Relaxed surfaces of CaTe2Tl2 (R-3m)

Miller indices refer to the conventional cell with roughly a = 4.6 Å, c = 29.4 Å. A slab's termination, or an adsorbate's site, needn't be the most stable one. Unless it was free, the lattice is the bulk crystal's, which may come from another functional.

A (0001) slab (2 Ca, 4 Te and 4 Tl atoms), relaxed in r2SCAN:
10
Lattice="4.61 0 0 -2.305 3.9924 0 0 0 31.8775" pbc="T T F"
Tl 0 0 7.521
Te 2.305 1.331 9.36
Ca 0 2.662 11.159
Te 0 0 12.966
Tl 2.305 1.331 14.772
Tl 0 2.662 17.106
Te 0 0 18.911
Ca 2.305 1.331 20.718
Te 0 2.662 22.518
Tl 0 0 24.357
